Relaxed structures from a DFT study of N on O's site in amorphous In-Ga-Zn oxide (In:Ga:Zn = 5:1:3)

They can include metastable forms and reference structures, such as a clean host or a free molecule. Learned potentials proposed many of the starting structures, and made any amorphous part.

A periodic cell (Ga8In40NO95Zn24, charge -1), relaxed in HSE06:
168
Lattice="12.9704 0 0 0 12.9704 0 0 0 12.9704" pbc="T T T"
O 10.808 7.049 0.02
O 0.333 4.517 0.19
O 10.4 2.834 0.272
In 11.174 4.951 0.523
Zn 12.199 11.27 0.494
O 10.552 10.15 0.596
Zn 4.128 4.345 0.932
O 3.001 5.998 0.982
O 11.07 12.874 1.04
O 2.312 0.733 1.145
Zn 4.334 0.667 1.141
O 7.625 1.479 1.098
In 1.2 2.742 1.09
In 4.126 7.779 1.078
In 7.417 4.458 1.165
O 5.892 8.933 1.199
In 2.837 11.082 1.286
O 2.611 9.065 1.535
O 4.772 11.751 1.464
Zn 7.554 7.909 1.627
Zn 9.356 2.202 1.763
O 0.733 11.214 1.765
In 6.556 10.737 1.989
In 0.552 9.021 2.09
O 7.374 6.189 2.338
Ga 10.179 9.901 2.307
O 10.517 5.36 2.495
O 0.531 7.006 2.647
O 0.026 1.843 2.656
O 4.88 4.158 2.682
O 8.433 9.364 2.671
O 8.123 3.461 2.778
O 2.009 3.876 2.849
In 11.471 0.32 2.942
O 4.898 1.289 2.919
Zn 6.899 1.626 2.938
In 2.28 5.974 3.047
In 1.488 0.202 3.058
O 4.296 7.076 3.138
O 11.526 8.905 3.092
O 7.023 12.425 3.069
Zn 5.735 5.726 3.403
O 10.372 11.368 3.445
O 9.828 1.384 3.51
O 2.977 11.783 3.451
In 11.728 6.575 3.732
In 3.736 2.818 3.767
In 4.943 12.37 3.913
In 8.881 5.079 3.989
O 5.527 10.29 4.031
In 8.676 12.53 4.238
O 12.852 12.459 4.245
O 0.884 9.65 4.312
In 0.558 3.04 4.419
O 2.179 1.597 4.464
O 12.347 4.722 4.653
In 4.793 8.401 4.689
In 8.643 8.865 4.737
In 11.95 10.458 4.732
O 6.873 5.13 4.841
O 9.714 6.911 4.819
O 7.259 1.418 4.952
Zn 2.314 10.871 4.999
O 2.153 6.378 5.113
O 6.841 8.052 5.108
O 8.089 10.831 5.468
In 10.136 2.009 5.663
O 4.541 3.105 5.668
O 12.44 7.241 5.726
In 1.355 8.183 5.687
O 8.978 3.698 5.784
O 3.312 9.364 5.792
O 10.009 12.919 5.757
O 12.231 2.016 5.864
In 6.677 3.267 5.868
O 10.33 9.496 5.858
Zn 6.226 10.66 5.966
O 5.208 12.454 6.013
O 1.586 3.786 6.168
In 0.133 0.208 6.28
O 4.689 7.015 6.333
O 1.989 12.12 6.426
In 0.107 5.298 6.529
In 6.687 6.489 6.482
Zn 10.709 7.646 6.53
Zn 6.861 0.425 6.673
O 12.293 11.244 6.669
Zn 3.151 6.004 6.787
Ga 3.118 3.063 6.852
In 9.726 11.255 6.931
Zn 3.718 12.722 7.385
O 6.741 4.681 7.547
O 1.477 9.032 7.595
O 6.996 2.072 7.744
O 5.731 10.017 7.737
O 2.945 1.564 7.853
O 10.018 1.916 7.877
Zn 8.589 3.397 7.872
In 3.678 9.339 7.935
O 7.96 12.24 7.871
O 3.504 4.497 8.021
O 11.691 4.729 7.984
O 1.36 6.282 7.997
O 7.727 7.374 8.069
In 0.949 11.102 8.091
O 10.744 7.702 8.39
O 0.384 0.299 8.482
In 11.757 2.746 8.678
O 10.455 11.765 8.748
Zn 5.214 4.625 8.781
Zn 6.397 8.484 8.85
O 2.962 11.145 8.782
O 5.013 12.861 9.003
O 4.563 7.834 9.097
Ga 1.619 1.519 9.152
Zn 1.859 4.767 9.235
In 0.685 7.968 9.208
Zn 6.053 1.497 9.346
Zn 7.856 5.856 9.32
In 6.607 11.389 9.264
In 9.293 0.407 9.384
O 9.202 4.412 9.371
N 0.729 3.138 9.545
Zn 9.331 8.538 9.472
In 10.95 5.914 9.563
O 0.21 10.114 9.798
O 7.689 9.601 10.093
O 6.215 5.398 10.225
O 7.381 0.216 10.337
O 4.954 2.909 10.3
O 10.613 1.833 10.444
In 11.521 11.192 10.355
O 9.196 6.844 10.473
O 2.251 8.507 10.493
In 3.769 12 10.543
O 12.434 7.126 10.606
Ga 3.658 7.345 10.634
O 2.598 0.919 10.705
O 2.733 5.723 10.76
O 5.305 10.678 10.796
O 10.539 9.39 10.992
In 9.479 3.497 11.297
Zn 12.956 3.478 11.346
Ga 6.241 3.926 11.27
O 11.298 4.578 11.263
O 9.873 12.299 11.35
O 7.581 2.692 11.41
Ga 3.786 2.14 11.527
Zn 1.392 9.892 11.517
O 12.64 12.211 11.777
Ga 11.756 8.239 11.944
O 4.744 7.816 12.044
In 6.252 9.328 12.004
In 9.097 10.494 12.148
O 2.482 11.41 12.137
Zn 1.357 0.181 12.242
In 7.094 0.598 12.34
O 4.951 0.902 12.299
In 11.249 0.932 12.274
Ga 9.107 6.89 12.267
O 0.218 1.832 12.425
Zn 1.924 5.38 12.438
O 8.094 8.348 12.732
O 2.954 3.245 12.754
O 8.824 5.123 12.751
O 0.086 9.18 12.843
O 7.317 11.206 12.94
O 5.789 4.387 12.957
